Relaxed structures from a DFT study of Ge on In's site next to N on O's site in In2O3 (Ia-3); on the In site with 6 O at a mean 2.18 Å

They can include metastable forms, forms that only their symmetry keeps from distorting, and reference structures, such as a clean host or a free molecule. Many lattices were held, and may come from another functional. Learned potentials proposed many of the starting structures, and made any amorphous part.

A supercell with the defect (1 Ge, 63 In, 1 N and 95 O atoms, charge +1, net moment 1 μB), relaxed in HSE06:
160
Lattice="0 -10.157 -10.157 0 -10.157 10.157 -10.157 0 10.157" pbc="T T T"
In -2.162 -10.184 -7.634
O -0.973 -11.582 -6.455
O -1.41 -8.812 -6.113
In -2.544 -12.36 -5.08
O -1.421 -13.898 -4.106
O -3.638 -8.813 -4.123
O -4.113 -11.574 -3.736
O -1.348 -11.132 -3.675
O -0.966 -6.5 -3.743
In 0 -12.706 -2.881
In -2.197 -15.251 -2.54
In -2.886 -10.158 -2.543
In -2.194 -5.086 -2.544
In -0.033 -17.827 -2.158
In -5.086 -12.701 -2.198
O -3.731 -14.271 -1.421
O -6.479 -11.108 -1.443
O -1.347 -9.191 -1.423
O -4.112 -8.743 -1.352
O -0.966 -13.851 -1.345
O -0.967 -3.67 -1.341
O -1.42 -16.639 -0.963
O -3.691 -11.507 -0.97
O -1.418 -6.422 -0.968
In -0.002 -15.255 0.004
In -2.544 -13.046 -0.003
In -7.658 -12.318 -0.017
In -5.091 -10.154 -0.005
In 0 -10.158 0
In -2.541 -7.964 -0.003
In -5.081 -5.084 0.001
In -2.528 -2.879 -0.02
Ge -0.031 -0.024 0.035
O -1.316 -1.259 0.839
O -3.642 -16.592 0.968
O -1.426 -11.505 0.961
O -6.501 -8.809 0.959
O -3.652 -6.418 0.972
O -0.787 -19.046 1.246
O -4.118 -13.808 1.34
O -6.117 -11.569 1.333
O -0.969 -8.735 1.344
O -4.098 -3.648 1.336
O -1.347 -14.271 1.413
O -8.933 -10.955 1.366
O -3.742 -9.19 1.414
O -6.429 -6.054 1.423
O -1.344 -4.052 1.422
In -0.003 -12.698 2.19
In -5.073 -7.612 2.198
In -2.883 -15.233 2.538
In -2.196 -10.156 2.534
In -7.295 -10.133 2.532
In -2.88 -5.066 2.539
In -5.098 -12.691 2.873
In -10.121 -7.641 2.878
In -0.003 -7.61 2.883
In -5.081 -2.543 2.884
O -1.329 -16.219 3.638
O -3.746 -11.125 3.645
O -3.723 -0.977 3.641
O -4.102 -16.653 3.732
O -6.422 -14.261 3.658
O -9.185 -13.804 3.742
O -0.967 -11.572 3.729
O -8.802 -9.188 3.688
O -6.05 -8.731 3.73
O -4.104 -6.496 3.736
O -1.342 -6.039 3.657
O -6.422 -4.102 3.661
O -3.66 -13.889 4.097
O -6.515 -11.493 4.094
O -1.416 -8.807 4.105
O -8.727 -6.42 4.108
O -3.661 -3.736 4.109
In -5.062 -20.309 5.064
In -2.529 -17.43 5.06
In -5.072 -15.226 5.077
In -7.616 -13.043 5.086
In -2.551 -12.346 5.062
In -10.155 -10.162 5.083
In -5.081 -10.157 5.078
In -0.002 -10.144 5.073
In -7.611 -7.957 5.094
In -2.544 -7.276 5.077
In -5.083 -5.083 5.079
In -0.001 -5.084 5.087
In -7.617 -2.876 5.091
O -6.491 -16.575 6.046
O -1.428 -13.881 6.048
O -8.742 -11.509 6.053
O -3.647 -8.823 6.062
O -6.499 -6.419 6.059
O -6.058 -13.822 6.423
O -4.113 -11.585 6.425
O -9.191 -8.741 6.429
O -0.975 -6.526 6.439
O -6.052 -3.657 6.423
O -6.409 -19.32 6.486
O -3.728 -16.207 6.49
O -8.817 -14.285 6.518
O -1.362 -11.099 6.466
O -6.418 -9.187 6.507
O -3.736 -6.053 6.5
O -8.823 -4.084 6.506
In -5.06 -17.763 7.268
In -0.041 -12.673 7.264
In -5.069 -7.621 7.279
In -7.28 -15.261 7.623
In -7.964 -10.16 7.622
In -2.877 -10.186 7.634
In -7.277 -5.072 7.62
In -5.089 -12.708 7.96
In -10.155 -7.616 7.967
O -8.813 -16.303 8.748
O -3.736 -14.272 8.731
O -6.423 -11.133 8.74
O -8.81 -6.041 8.744
O -6.063 -16.68 8.819
O -9.193 -11.583 8.815
O -4.063 -8.75 8.812
O -6.041 -6.5 8.816
O -1.275 -9.344 8.886
N -9.438 -1.381 8.996
O -6.511 -13.908 9.186
O -3.665 -11.515 9.196
O -8.733 -8.811 9.195
O -6.508 -3.715 9.188
O -8.867 -19.143 9.324
In -7.636 -17.459 10.18
In -7.619 -12.357 10.158
In -5.072 -10.166 10.158
In -2.521 -8.001 10.173
In -7.612 -7.27 10.158
In -10.155 -5.071 10.164
In -5.08 -5.076 10.157
O -8.74 -13.904 11.123
O -6.469 -8.811 11.124
O -8.735 -3.693 11.147
O -9.195 -16.668 11.505
O -6.047 -11.576 11.504
O -9.186 -6.479 11.505
O -8.811 -11.128 11.58
O -3.675 -9.191 11.579
O -6.422 -6.045 11.578
In -5.066 -7.611 12.348
In -10.135 -2.516 12.342
In -7.958 -15.23 12.702
In -7.269 -10.157 12.696
In -7.96 -5.07 12.703
O -8.805 -9.181 13.835
O -9.184 -13.803 13.897
O -6.038 -8.735 13.88
O -6.503 -11.495 14.275
O -8.738 -6.42 14.267
In -10.154 -15.232 15.233
In -7.602 -7.945 15.223
O -8.727 -11.476 16.267
O -9.176 -8.725 16.624
In -7.939 -10.108 17.748
